Relaxed structures: CoAl(110) on V2C(110) (ζ-Fe2N structure)

The metal film is strained to fit the substrate, and the learned potential PET-MAD placed it. DFT then relaxed the substrate's upper half and the film's two nearest planes, with the rest of the film rigid.

The interface (12 Al, 12 C, 12 Co and 24 V atoms), relaxed in r2SCAN+rVV10:
60
Lattice="0 4.994 0 -7.2856 0 0 0 0 28.1697" pbc="T T F"
V -6.988 0.359 5.5
V -3.346 2.138 5.5
C -6.268 3.677 5.989
C -2.626 3.813 5.989
V -0.82 2.959 6.362
V -4.463 4.532 6.363
V -1.968 0.386 7.074
C -3.784 1.248 7.144
C -0.141 1.249 7.144
V -5.611 2.11 7.074
V -3.015 2.918 7.968
V -6.658 4.572 7.967
V -4.155 0.382 8.883
V -0.512 2.115 8.883
V -5.213 2.876 9.702
V -1.571 4.615 9.702
C -7.048 3.745 9.756
C -3.406 3.745 9.756
V -6.374 0.376 10.701
C -0.909 1.226 10.659
C -4.544 1.261 10.651
V -2.727 2.127 10.702
V -0.156 2.857 11.513
V -3.774 4.632 11.533
V -1.405 0.354 12.428
V -4.998 2.139 12.413
V -6.059 4.616 13.198
V -2.447 2.8 13.332
C -0.643 3.709 13.251
C -4.223 3.789 13.297
V -7.283 2.073 14.148
C -5.444 1.235 14.183
C -1.766 1.174 14.316
V -3.637 0.385 14.384
V -4.753 2.907 14.993
V -0.827 4.559 15.005
Co -6.079 0.527 15.806
Al -1.929 1.382 16.54
Al -6.747 2.915 16.719
Co -1.975 3.763 16.715
Co -4.215 2.12 16.918
Al -4.177 4.636 16.881
Al -5.575 1.246 18.641
Al -0.627 4.681 18.551
Co -3.003 0.469 18.735
Co -0.691 2.184 18.674
Co -5.509 3.749 18.696
Al -3.048 2.97 18.763
Co -6.715 0.469 20.627
Al -1.858 1.301 20.627
Co -4.286 2.133 20.627
Al -6.715 2.966 20.627
Co -1.858 3.798 20.627
Al -4.286 4.63 20.627
Co -3.072 0.469 22.62
Al -5.5 1.301 22.62
Co -0.643 2.133 22.62
Al -3.072 2.966 22.62
Co -5.5 3.798 22.62
Al -0.643 4.63 22.62

The substrate's slab alone (12 C and 24 V atoms), relaxed in r2SCAN+rVV10:
36
Lattice="0 4.994 0 -7.2856 0 0 0 0 28.1697" pbc="T T F"
V -6.988 0.359 5.5
V -3.346 2.138 5.5
C -6.268 3.677 5.989
C -2.626 3.813 5.989
V -0.82 2.959 6.362
V -4.463 4.532 6.363
V -1.968 0.386 7.074
C -3.784 1.248 7.144
C -0.141 1.249 7.144
V -5.611 2.11 7.074
V -3.015 2.918 7.968
V -6.658 4.572 7.967
V -4.155 0.382 8.883
V -0.512 2.115 8.883
V -5.213 2.876 9.702
V -1.571 4.615 9.702
C -7.048 3.745 9.756
C -3.406 3.745 9.756
C -0.908 1.237 10.649
C -4.551 1.26 10.649
V -6.373 0.376 10.709
V -2.731 2.121 10.708
V -0.151 2.873 11.518
V -3.794 4.617 11.519
V -1.292 0.417 12.439
V -4.934 2.079 12.439
V -2.34 2.884 13.331
C -4.166 3.749 13.258
C -0.523 3.741 13.258
V -5.983 4.606 13.331
V -3.48 0.464 14.038
V -7.123 2.032 14.037
C -5.318 1.18 14.415
C -1.675 1.316 14.415
V -4.598 2.855 14.903
V -0.954 4.636 14.902

The strained film alone (12 Al and 12 Co atoms), relaxed in r2SCAN+rVV10:
24
Lattice="0 4.994 0 -7.2856 0 0 0 0 28.1697" pbc="T T F"
Al -0.751 1.519 17.134
Al -5.608 3.184 17.134
Al -3.179 4.848 17.134
Co -5.607 0.684 17.261
Co -3.178 2.349 17.261
Co -0.75 4.014 17.261
Al -4.394 1.517 19.129
Al -1.966 3.182 19.129
Al -6.823 4.846 19.129
Co -1.965 0.685 19.166
Co -6.822 2.349 19.166
Co -4.394 4.014 19.166
Co -5.608 0.684 21.09
Al -0.751 1.516 21.09
Co -3.18 2.349 21.09
Al -5.608 3.181 21.09
Co -0.751 4.013 21.09
Al -3.18 4.846 21.09
Co -1.966 0.684 23.083
Al -4.394 1.516 23.083
Co -6.823 2.349 23.083
Al -1.966 3.181 23.083
Co -4.394 4.013 23.083
Al -6.823 4.846 23.083
